Relaxed structures from a DFT study of interstitial Ru in GaAs (F-43m)

They can include metastable forms and reference structures, such as a clean host or a free molecule. Learned potentials proposed many of the starting structures, and made any amorphous part.

A periodic cell (As128Ga128Ru, charge +2), relaxed in HSE06:
257
Lattice="-11.3671 11.3671 11.3671 11.3671 -11.3671 11.3671 11.3671 11.3671 -11.3671" pbc="T T T"
Ga 11.39 8.549 -8.54
Ga 8.542 11.396 -8.497
As 9.947 9.936 -7.11
As 7.101 12.798 -7.094
Ga 11.363 5.687 -5.678
Ga 8.529 8.522 -5.678
Ga 5.689 11.361 -5.681
Ga 5.684 17.046 -5.681
As 7.107 4.266 -4.261
As 12.784 4.266 -4.263
As 4.265 7.103 -4.265
As 9.946 7.105 -4.259
As 7.107 9.943 -4.263
As 12.785 9.944 -4.261
As 4.268 12.783 -4.261
As 4.257 18.471 -4.252
Ga 5.689 2.847 -2.837
Ga 2.843 5.683 -2.841
Ga 8.526 5.684 -2.838
Ga 14.21 5.685 -2.843
Ga 5.682 8.525 -2.843
Ga 11.366 8.525 -2.838
Ga 8.526 11.369 -2.843
Ga 5.684 14.212 -2.847
As 7.102 1.419 -1.419
As 4.26 4.26 -1.419
As 9.946 4.261 -1.421
As 15.632 4.26 -1.423
As 1.423 7.105 -1.421
As 7.102 7.105 -1.421
As 12.79 7.105 -1.421
As 4.26 9.949 -1.423
As 9.946 9.949 -1.421
As 7.102 12.791 -1.423
As 4.257 15.64 -1.422
Ga 0.023 -0.014 0.023
Ga 5.684 -0.003 0.005
Ga 11.368 0.002 -0.001
Ga 17.022 0.028 -0.017
Ga 2.839 2.843 0.005
Ga 8.526 2.841 0.001
Ga 14.203 2.847 -0.005
Ga -0.001 5.688 -0.001
Ga 5.682 5.685 0.001
Ga 11.366 5.684 -0.004
Ga 17.049 5.683 -0.001
Ga 2.843 8.527 -0.001
Ga 8.526 8.525 -0.004
Ga 5.689 11.362 -0.005
Ga 2.87 14.181 -0.017
Ga 8.524 14.208 -0.001
Ga 0.1 16.951 0.1
As 1.444 -1.397 1.444
As 4.268 1.427 1.42
As 9.948 1.424 1.423
As 15.619 1.431 1.424
As 21.314 1.415 1.41
As 1.418 4.265 1.418
As 7.107 4.266 1.421
As 12.785 4.266 1.419
As -1.421 7.105 1.423
As 4.265 7.106 1.423
As 9.946 7.105 1.417
As 15.627 7.103 1.423
As 1.417 9.946 1.418
As 7.107 9.944 1.419
As 12.784 9.943 1.421
As 4.273 12.778 1.424
As 9.944 12.786 1.423
As 4.257 18.473 1.41
As 18.408 -1.357 1.485
As 1.484 15.566 1.485
Ga 5.684 -2.836 2.839
Ga 11.368 -2.842 2.843
Ga 8.53 -0.005 2.836
Ga 14.206 -0.006 2.836
Ga 0.005 2.843 2.839
Ga 5.689 2.848 2.839
Ga 11.372 2.845 2.841
Ga 17.056 2.845 2.836
Ga -2.841 5.683 2.843
Ga 2.836 5.689 2.836
Ga 8.529 5.687 2.836
Ga 14.206 5.679 2.841
Ga -0.001 8.527 2.843
Ga 5.686 8.531 2.841
Ga 11.363 8.522 2.836
Ga 2.835 11.365 2.836
Ga 8.52 11.364 2.841
Ga 5.686 14.215 2.836
Ga 17.022 -2.859 2.87
Ga 2.868 0.026 2.868
Ga -0.017 14.181 2.87
Ga 2.87 17.068 2.87
As 7.102 -4.261 4.26
As 4.268 -1.422 4.268
As 9.948 -1.418 4.265
As 15.619 -1.418 4.273
As 1.419 1.427 4.268
As 7.101 1.411 4.252
As 12.786 1.416 4.257
As -1.42 4.26 4.26
As 4.252 4.26 4.252
As 9.947 4.273 4.268
As 15.635 4.264 4.257
As -4.266 7.103 4.265
As 1.423 7.106 4.265
As 7.114 7.106 4.268
As 12.777 7.104 4.268
As -1.423 9.949 4.26
As 4.257 9.945 4.257
As 9.945 9.936 4.269
As -4.262 12.783 4.268
As 1.423 12.778 4.273
As 7.105 12.794 4.257
As -1.422 15.64 4.257
As 4.273 15.627 4.273
As -4.253 18.471 4.257
As 1.41 18.473 4.257
Ga 5.689 -5.679 5.689
Ga 2.839 -2.836 5.684
Ga 8.526 -2.841 5.682
Ga 14.203 -2.846 5.689
Ga 0.005 -0.003 5.684
Ga 5.689 -0.002 5.69
Ga 11.372 -0.001 5.686
Ga -2.837 2.847 5.689
Ga 2.839 2.848 5.69
Ga 8.542 2.814 5.655
Ga 14.235 2.816 5.657
Ga 0.001 5.685 5.682
Ga 5.655 5.701 5.655
Ga 11.39 5.661 5.698
Ga -2.843 8.525 5.682
Ga 2.841 8.531 5.686
Ga 8.502 8.549 5.698
Ga -5.681 11.361 5.69
Ga -0.005 11.362 5.689
Ga 5.657 11.394 5.657
Ga -2.847 14.212 5.684
Ga 2.835 14.215 5.686
Ga 8.52 14.21 5.686
Ga -5.681 17.046 5.684
As 7.041 4.199 7.041
As 7.107 -7.102 7.107
As 12.784 -7.104 7.108
As 4.26 -4.261 7.102
As 9.946 -4.262 7.102
As 7.107 -1.421 7.108
As 12.785 -1.423 7.107
As -1.42 1.419 7.102
As 4.252 1.411 7.102
As 9.947 1.427 7.115
As 12.811 4.24 7.081
As -4.261 4.266 7.107
As 1.421 4.266 7.108
As -1.421 7.105 7.102
As 4.268 7.106 7.115
As -4.263 9.943 7.108
As 1.419 9.944 7.107
As 7.081 9.97 7.081
As -7.095 12.798 7.102
As -1.423 12.791 7.102
As 4.257 12.794 7.106
As 9.945 12.782 7.115
As 9.946 7.105 7.157
Ga 8.425 5.584 8.425
Ga 11.467 8.625 8.425
Ga 11.363 -8.519 8.529
Ga 8.526 -5.679 8.526
Ga 5.682 -2.84 8.526
Ga 11.366 -2.845 8.526
Ga 2.836 -0.005 8.53
Ga 8.529 -0.006 8.529
Ga 14.206 -0.001 8.52
Ga 0.001 2.841 8.526
Ga 5.655 2.814 8.542
Ga 11.39 2.857 8.502
Ga -2.838 5.684 8.526
Ga 2.836 5.687 8.529
Ga 14.194 5.661 8.502
Ga -5.678 8.522 8.529
Ga -0.004 8.525 8.526
Ga 5.698 8.549 8.502
Ga -8.497 11.395 8.542
Ga -2.843 11.369 8.526
Ga 2.841 11.364 8.52
Ga 8.502 11.353 8.502
Ga -0.001 14.208 8.524
Ga 5.686 14.21 8.52
As 9.946 -7.1 9.946
As 7.102 -4.262 9.946
As 4.265 -1.418 9.948
As 9.946 -1.425 9.946
As 1.423 1.424 9.948
As 7.114 1.427 9.947
As 12.777 1.427 9.945
As -1.421 4.261 9.946
As 4.268 4.273 9.947
As 9.946 4.316 9.946
As -4.259 7.105 9.946
As 1.417 7.105 9.946
As 7.157 7.105 9.946
Ru 9.946 7.105 9.946
As 12.735 7.105 9.946
As -7.111 9.936 9.947
As -1.421 9.949 9.946
As 4.268 9.936 9.945
As 9.946 9.894 9.946
As 1.423 12.786 9.945
As 7.114 12.782 9.945
Ga 8.529 -8.519 11.364
Ga 2.843 -2.842 11.368
Ga 8.526 -2.845 11.366
Ga -0.001 0.002 11.368
Ga 5.686 -0.001 11.372
Ga 11.363 -0.006 11.363
Ga 2.841 2.845 11.372
Ga 8.502 2.857 11.39
Ga -5.678 5.687 11.364
Ga -0.004 5.684 11.366
Ga 5.698 5.661 11.39
Ga -8.54 8.549 11.39
Ga -2.838 8.525 11.366
Ga 2.835 8.522 11.363
Ga 8.425 8.625 11.467
As 9.946 7.105 12.735
As 7.107 -7.104 12.785
As 7.107 -1.423 12.785
As 4.257 1.416 12.787
As 9.945 1.427 12.778
As 7.081 4.24 12.811
As -4.263 4.266 12.785
As 1.419 4.266 12.785
As -1.421 7.105 12.79
As 4.268 7.104 12.778
As -4.261 9.944 12.785
As 1.42 9.943 12.785
Ga 5.689 -2.846 14.204
Ga 2.835 -0.006 14.206
Ga 8.52 -0.001 14.206
Ga -0.005 2.847 14.204
Ga 5.657 2.816 14.235
Ga -2.843 5.685 14.21
Ga 2.841 5.679 14.206
Ga 8.502 5.661 14.194
As 4.273 -1.418 15.619
As 1.423 1.431 15.62
As -1.423 4.26 15.632
As 4.257 4.264 15.635
As 1.423 7.103 15.627
Ga 2.87 -2.859 17.022
Ga -0.017 0.028 17.023
Ga -0.001 5.683 17.049
Ga 2.835 2.845 17.057
As 1.484 -1.357 18.408
As 1.41 1.415 21.314

A periodic cell (As128Ga128Ru, charge +1, net moment 1 μB), relaxed in HSE06:
257
Lattice="-11.3671 11.3671 11.3671 11.3671 -11.3671 11.3671 11.3671 11.3671 -11.3671" pbc="T T T"
As 12.786 7.113 -7.092
As 9.95 9.948 -7.113
Ga 5.684 5.689 -5.681
Ga 11.368 5.682 -5.678
Ga 8.537 8.514 -5.705
Ga 11.361 11.366 -5.681
As 7.098 4.266 -4.26
As 12.783 4.267 -4.251
As 4.265 7.119 -4.254
As 9.944 7.106 -4.264
As 7.106 9.944 -4.3
As 9.931 12.785 -4.255
As 4.26 18.457 -4.254
Ga 5.725 14.251 -2.98
Ga 5.694 8.563 -2.858
Ga 8.487 11.357 -2.858
Ga 5.678 2.842 -2.843
Ga 11.358 2.845 -2.836
Ga 17.052 2.844 -2.835
Ga 2.846 5.69 -2.838
Ga 8.516 5.692 -2.846
Ga 14.205 5.692 -2.837
Ga 11.358 8.535 -2.846
As 1.429 1.421 -1.421
As 7.095 1.421 -1.421
As 12.781 1.421 -1.421
As 18.477 1.421 -1.421
As 4.262 4.266 -1.421
As 9.935 4.271 -1.422
As 15.629 4.269 -1.421
As 1.435 7.121 -1.415
As 7.09 7.121 -1.426
As 12.779 7.115 -1.422
As 4.263 10.009 -1.421
As 9.929 9.96 -1.426
As 1.483 12.788 -1.421
Ru 4.262 12.789 -1.422
As 7.042 12.788 -1.42
As 4.262 15.568 -1.421
As 1.435 18.454 -1.426
Ga 5.678 -0.001 0.001
Ga 2.846 2.842 0.001
Ga 8.515 2.846 -0.006
Ga 14.206 2.844 -0.006
Ga 0.009 5.692 0.004
Ga 5.679 5.69 -0.003
Ga 11.363 5.687 -0.005
Ga 8.536 8.514 -0.01
Ga 2.831 8.563 0.016
Ga 0.037 11.356 0.017
Ga 11.36 11.372 -0.003
Ga 8.487 14.22 0.016
Ga 5.694 17.013 0.017
Ga 2.846 19.886 -0.003
Ga 5.726 11.325 0.137
Ga 2.799 14.251 0.137
As -1.411 1.421 1.41
As 4.262 1.421 1.426
As 9.935 1.421 1.41
As 15.629 1.421 1.409
As 1.427 4.265 1.419
As 7.097 4.268 1.417
As 12.785 4.265 1.411
As -1.419 7.107 1.422
As 4.26 7.119 1.413
As 9.947 7.103 1.423
As -1.407 12.785 1.413
As 9.931 12.79 1.413
As -1.422 18.472 1.423
As 4.265 18.457 1.413
As 1.418 9.944 1.458
As 7.144 9.905 1.478
As 4.262 12.788 1.513
As 1.38 15.67 1.478
Ga 2.842 -0.003 2.844
Ga 8.518 0.002 2.834
Ga 14.206 -0.003 2.82
Ga 19.902 -0.004 2.822
Ga 0.007 2.84 2.834
Ga 5.683 2.844 2.844
Ga 11.356 2.845 2.822
Ga 17.053 2.844 2.82
Ga 2.841 5.689 2.839
Ga 8.519 5.683 2.838
Ga 14.205 5.694 2.822
Ga 11.367 8.531 2.838
Ga -2.837 11.366 2.839
Ga 0.005 19.893 2.838
Ga -0.012 8.513 2.863
Ga 5.669 8.506 2.871
Ga 2.823 11.349 2.897
Ga 8.544 11.381 2.871
Ga -0.02 14.195 2.871
Ga 5.701 14.227 2.896
Ga 2.855 17.07 2.871
As 15.628 -1.431 4.234
As 12.778 1.419 4.234
As 18.481 1.423 4.233
As 15.631 4.272 4.233
As 7.102 -4.259 4.272
As 4.264 -1.425 4.262
As 9.937 -1.423 4.251
As 1.417 1.419 4.264
As 7.108 1.423 4.264
As -1.412 4.264 4.25
As 4.26 4.266 4.262
As 9.942 4.261 4.254
As 1.422 7.101 4.272
As 7.106 7.095 4.275
As 12.789 7.108 4.254
As -1.425 9.948 4.271
As 4.264 9.936 4.292
As 9.955 9.944 4.275
As -4.26 12.786 4.262
As 1.411 12.79 4.292
As 7.113 12.786 4.292
As -1.43 15.631 4.275
As 4.26 15.639 4.292
Ga 17.069 -0.019 5.629
Ga 14.19 2.86 5.629
Ga 5.687 -5.674 5.703
Ga 11.373 -5.684 5.687
Ga 14.223 -2.861 5.654
Ga 2.843 -2.834 5.691
Ga 8.525 -2.836 5.687
Ga 5.686 0 5.681
Ga 11.348 0.014 5.654
Ga -2.823 2.828 5.654
Ga 2.839 2.841 5.681
Ga 8.531 2.842 5.686
Ga 0 5.678 5.687
Ga 5.681 5.676 5.692
Ga 11.355 5.695 5.662
Ga -2.848 8.526 5.687
Ga 2.838 8.515 5.704
Ga 8.524 8.526 5.689
Ga 14.208 8.52 5.686
Ga -0.011 11.363 5.704
Ga 5.686 11.364 5.705
Ga -2.85 14.207 5.692
Ga 2.839 14.211 5.705
As 12.747 -1.462 7.048
As 15.629 1.421 7.011
As -4.222 4.303 7.048
As 7.107 -7.102 7.115
As 12.794 -7.099 7.108
As 4.262 -4.253 7.115
As 9.945 -4.264 7.103
As 1.418 -1.415 7.107
As 7.109 -1.414 7.108
As 4.262 1.421 7.1
As 9.96 1.423 7.113
As 1.415 4.256 7.108
As 7.107 4.256 7.107
As 12.785 4.265 7.067
As -1.42 7.105 7.102
As 4.262 7.094 7.115
As 9.948 7.102 7.103
As -4.27 9.941 7.108
As 1.418 9.943 7.115
As 7.108 9.942 7.116
As -1.432 12.788 7.115
As 4.262 12.788 7.116
Ga 14.166 -0.042 8.388
Ga 11.376 -8.522 8.531
Ga 8.528 -5.68 8.531
Ga 11.356 -2.853 8.536
Ga 5.687 -2.832 8.531
Ga 2.841 0.005 8.524
Ga 8.531 0.004 8.529
Ga -0.007 2.837 8.528
Ga 5.683 2.836 8.524
Ga 11.404 2.853 8.509
Ga 14.198 5.646 8.509
Ga -2.831 5.694 8.536
Ga 2.838 5.674 8.531
Ga 8.533 5.674 8.522
Ga -5.688 8.519 8.528
Ga -0.004 8.522 8.531
Ga 5.686 8.516 8.531
Ga 11.376 8.517 8.521
Ga -8.521 11.367 8.524
Ga -2.852 11.363 8.531
Ga 2.839 11.365 8.532
Ga 8.534 11.364 8.53
As 9.957 -7.096 9.947
As 7.113 -4.252 9.947
As 4.262 -1.412 9.946
As 1.417 1.421 9.946
As 7.107 1.421 9.946
As 9.963 4.248 9.941
As 4.262 4.253 9.946
As 1.412 7.094 9.947
As 7.113 7.094 9.945
As -7.105 9.943 9.946
As -1.432 9.938 9.947
As 4.262 9.94 9.946
As 9.957 9.938 9.945
As 9.963 -1.407 9.952
As -1.438 4.248 9.951
As -4.277 7.088 9.951
Ga 8.534 -8.523 11.362
Ga 5.686 -5.675 11.362
Ga 2.837 -2.832 11.361
Ga 8.533 -2.833 11.371
Ga 5.683 0.005 11.368
Ga 2.841 2.837 11.368
Ga 8.531 2.837 11.364
Ga -0.009 5.674 11.371
Ga 5.687 5.674 11.361
Ga 11.356 5.694 11.357
Ga -2.851 8.517 11.371
Ga 2.838 8.516 11.362
Ga 8.528 8.522 11.362
Ga -11.358 11.363 11.361
Ga -0.009 11.364 11.362
Ga 5.685 11.365 11.361
As 7.108 -7.1 12.777
As 4.262 -4.252 12.777
As 1.415 -1.414 12.784
As 7.107 -1.415 12.786
As 4.262 1.421 12.793
As -4.261 4.265 12.825
As 1.418 4.256 12.786
As 7.109 4.256 12.785
As -1.424 7.102 12.79
As 4.262 7.094 12.777
As -9.94 9.941 12.784
As -4.269 9.943 12.786
As 1.416 9.942 12.777
As 7.107 9.943 12.778
Ga 8.524 -5.685 14.203
Ga 5.681 -2.834 14.201
Ga 2.839 0 14.211
Ga -0.006 2.842 14.206
Ga 5.686 2.841 14.211
Ga -2.83 5.695 14.231
Ga 2.843 5.676 14.201
Ga 8.525 5.678 14.206
Ga -5.683 8.519 14.206
Ga 0.001 8.526 14.204
Ga 5.687 8.515 14.189
As 7.106 -4.254 15.618
As 4.26 -1.424 15.631
As 1.417 1.423 15.629
As -1.418 4.261 15.639
As 4.264 4.266 15.631
As 1.419 7.095 15.618
As 7.102 7.101 15.621
Ga 5.669 -5.664 17.021
Ga 5.683 -0.003 17.048
Ga 2.842 2.844 17.048
Ga 0.007 0.002 17.058
Ga -2.832 2.845 17.071
As 1.427 -1.424 18.474
As -1.411 1.421 18.482
As 4.262 1.421 18.467

A periodic cell (As128Ga128Ru, net moment 2 μB), relaxed in HSE06:
257
Lattice="-11.3671 11.3671 11.3671 11.3671 -11.3671 11.3671 11.3671 11.3671 -11.3671" pbc="T T T"
Ga 8.526 11.367 -8.525
As 12.787 7.103 -7.105
As 9.946 9.944 -7.106
As 7.105 12.788 -7.105
Ga 5.686 5.683 -5.681
Ga 17.038 5.674 -5.671
Ga 8.526 8.522 -5.687
Ga 14.207 8.524 -5.684
Ga 5.684 11.367 -5.685
Ga 11.367 11.364 -5.687
As 7.106 4.262 -4.261
As 12.785 4.262 -4.261
As 18.469 4.259 -4.258
As 4.264 7.103 -4.261
As 9.946 7.102 -4.264
As 15.624 7.105 -4.257
As 7.103 9.941 -4.268
As 12.787 9.944 -4.264
Ga 8.534 11.354 -2.854
Ga 5.67 14.217 -2.854
Ga 5.686 2.842 -2.839
Ga 11.365 2.841 -2.841
Ga 17.048 2.841 -2.838
Ga 2.844 5.683 -2.838
Ga 8.526 5.683 -2.841
Ga 14.205 5.682 -2.839
Ga 5.684 8.523 -2.841
Ga 11.367 8.521 -2.844
Ga 2.84 11.367 -2.841
As 7.074 12.757 -1.451
As 1.419 1.421 -1.42
As 7.105 1.421 -1.42
As 12.786 1.421 -1.42
As 18.472 1.421 -1.42
As 4.264 4.262 -1.419
As 9.946 4.262 -1.42
As 15.627 4.262 -1.419
As 1.419 7.103 -1.42
As 7.105 7.103 -1.42
As 12.786 7.103 -1.42
As 4.257 9.941 -1.422
As 9.949 9.941 -1.423
As 1.42 12.788 -1.42
As 4.258 15.632 -1.423
As 1.419 18.47 -1.42
Ga -0.002 0 0
Ga 5.681 0.003 0
Ga 11.366 -0.001 0
Ga 17.053 0.003 0.001
Ga 2.84 2.842 0
Ga 8.525 2.841 0.001
Ga 14.207 2.841 0.001
Ga -0.001 5.682 0
Ga 5.684 5.683 0.001
Ga 11.366 5.683 0.001
Ga 2.838 8.522 0.001
Ga 8.525 8.525 0
Ga -0.001 11.367 0.001
Ga 5.671 11.354 0.009
Ga 2.841 14.208 0
Ga 8.475 14.158 -0.05
Ga -0.001 17.049 0.001
As 1.418 -1.42 1.421
As 7.102 -1.417 1.418
As 12.789 -1.417 1.424
As 18.473 -1.42 1.421
As -1.421 1.422 1.421
As 4.26 1.422 1.421
As 9.946 1.42 1.421
As 15.631 1.422 1.421
As 1.419 4.262 1.421
As 7.105 4.262 1.421
As 12.786 4.262 1.421
As -1.421 7.103 1.421
As 4.26 7.102 1.421
As 9.946 7.104 1.421
As 1.418 9.944 1.421
As 7.102 9.941 1.424
As 12.789 9.941 1.418
As -1.421 12.789 1.421
As 4.258 12.785 1.424
As 9.946 12.76 1.421
As 1.421 15.629 1.421
As 7.076 15.629 1.421
As -1.421 18.47 1.421
As 4.258 18.473 1.418
Ga 5.67 -2.83 2.833
Ga 11.374 -2.841 2.849
Ga 17.053 -2.84 2.842
Ga 2.838 0.003 2.841
Ga 8.525 -0.001 2.842
Ga 14.211 0.003 2.842
Ga -0.001 2.842 2.842
Ga 5.684 2.841 2.841
Ga 11.366 2.841 2.841
Ga 17.051 2.842 2.842
Ga -2.842 5.682 2.842
Ga 2.84 5.682 2.842
Ga 8.525 5.683 2.841
Ga 14.207 5.683 2.841
Ga -0.002 8.524 2.842
Ga 5.68 8.521 2.842
Ga 11.366 8.525 2.842
Ga -2.842 11.367 2.841
Ga 2.838 11.364 2.842
Ga 8.517 11.365 2.849
Ga 0 14.209 2.841
Ga 5.681 14.201 2.849
Ga -2.842 17.049 2.841
Ga 2.841 17.05 2.842
Ga -0.001 19.891 2.841
As 12.793 -4.258 4.268
As 7.073 -4.233 4.293
As 4.257 -1.416 4.264
As 9.949 -1.417 4.265
As 15.631 -1.42 4.262
As 1.419 1.421 4.262
As 7.105 1.421 4.262
As 12.786 1.421 4.262
As -1.422 4.262 4.263
As 4.264 4.262 4.261
As 9.946 4.262 4.262
As 15.627 4.262 4.261
As -4.262 7.103 4.262
As 1.419 7.103 4.262
As 7.105 7.103 4.262
As 12.787 7.103 4.262
As -1.422 9.947 4.261
As 4.26 9.944 4.262
As 9.943 9.941 4.265
As -4.263 12.788 4.262
As 1.419 12.789 4.262
As 7.098 12.782 4.268
As -1.421 15.629 4.262
As 4.258 15.626 4.265
As -4.262 18.47 4.262
Ga 11.374 -5.677 5.686
Ga 8.534 -2.83 5.696
Ga 14.213 -2.838 5.688
Ga 5.684 0.001 5.683
Ga 11.367 0.003 5.686
Ga -2.842 2.841 5.684
Ga 2.844 2.841 5.68
Ga 8.526 2.841 5.683
Ga 14.205 2.842 5.681
Ga -0.001 5.683 5.684
Ga 5.686 5.682 5.681
Ga 11.365 5.683 5.683
Ga 17.048 5.683 5.68
Ga -2.843 8.527 5.68
Ga 2.84 8.524 5.682
Ga 8.524 8.521 5.686
Ga 14.207 8.523 5.683
Ga -5.683 11.367 5.683
Ga -0.002 11.37 5.68
Ga 5.679 11.362 5.688
Ga 11.357 11.354 5.696
Ga -2.842 14.21 5.683
Ga 2.838 14.208 5.686
Ga 8.517 14.201 5.686
Ga -0.001 17.049 5.683
As 12.789 -7.102 7.109
As 9.948 -4.261 7.109
As 7.103 -1.416 7.11
As 12.787 -1.42 7.106
As -1.419 1.418 7.1
As 4.264 1.421 7.103
As 9.946 1.422 7.106
As 15.624 1.419 7.099
As -4.265 4.265 7.1
As 1.422 4.259 7.1
As 7.106 4.262 7.103
As 12.785 4.262 7.103
As -1.424 7.106 7.1
As 4.267 7.105 7.099
As 9.945 7.102 7.106
As 15.627 7.104 7.103
As -4.263 9.947 7.103
As 7.104 9.944 7.106
As 12.788 9.941 7.11
As 1.421 9.951 7.099
As -7.1 12.786 7.11
As -1.422 12.789 7.103
As 4.26 12.788 7.106
As 9.943 12.785 7.109
Ga 11.366 -8.526 8.525
Ga 8.525 -5.684 8.525
Ga 5.684 -2.843 8.527
Ga 11.367 -2.84 8.529
Ga 2.845 -0.005 8.521
Ga 8.526 0.003 8.529
Ga 0.007 2.834 8.524
Ga 5.686 2.841 8.523
Ga 11.366 2.842 8.526
Ga -2.85 5.69 8.524
Ga 2.854 5.674 8.513
Ga 8.525 5.682 8.526
Ga 14.205 5.683 8.523
Ga -5.689 8.529 8.521
Ga -0.01 8.537 8.513
Ga 5.684 8.524 8.526
Ga 11.365 8.522 8.529
Ga -8.527 11.367 8.527
Ga -2.843 11.37 8.523
Ga 2.84 11.368 8.526
Ga 8.524 11.364 8.529
As 9.946 -7.105 9.946
As 7.105 -4.264 9.947
As 4.264 -1.423 9.947
As 9.946 -1.42 9.948
As 1.426 1.415 9.941
As 7.105 1.421 9.947
As -1.421 4.262 9.919
As 4.266 4.259 9.944
As 9.946 4.262 9.947
As -4.269 7.109 9.941
As 1.451 7.134 9.916
As 7.104 7.103 9.947
As -7.107 9.947 9.947
As 9.945 9.944 9.948
As -1.424 9.95 9.944
As 4.267 9.951 9.945
Ga 0.05 5.733 11.317
Ga 8.525 -8.525 11.367
Ga 5.684 -5.685 11.367
Ga 2.844 -2.846 11.367
Ga 8.526 -2.843 11.367
Ga 0.007 -0.003 11.36
Ga 5.686 -0.003 11.367
Ga 2.843 2.834 11.36
Ga 8.525 2.842 11.368
Ga -5.686 5.69 11.36
Ga 5.683 5.683 11.367
Ga -8.529 8.527 11.367
Ga -2.85 8.526 11.36
Ga 2.854 8.537 11.376
Ga 8.525 8.524 11.369
As 7.105 -7.105 12.788
As 4.264 -4.265 12.788
As 7.106 -1.423 12.788
As 4.267 1.418 12.785
Ru -1.421 4.262 12.788
As 1.448 4.262 12.788
As 7.103 4.262 12.788
As -1.421 7.131 12.788
As 4.266 7.106 12.791
Ga 5.686 -2.845 14.208
Ga 2.854 -0.013 14.2
Ga 5.683 2.841 14.209
Ga 2.843 5.69 14.217
Ga 0.049 2.791 14.259
Ga -2.893 5.733 14.259
As 4.267 -1.427 15.631
As 4.267 4.265 15.632
As 1.451 1.39 15.66
As -1.422 4.262 15.658
Ga 2.854 2.85 17.063
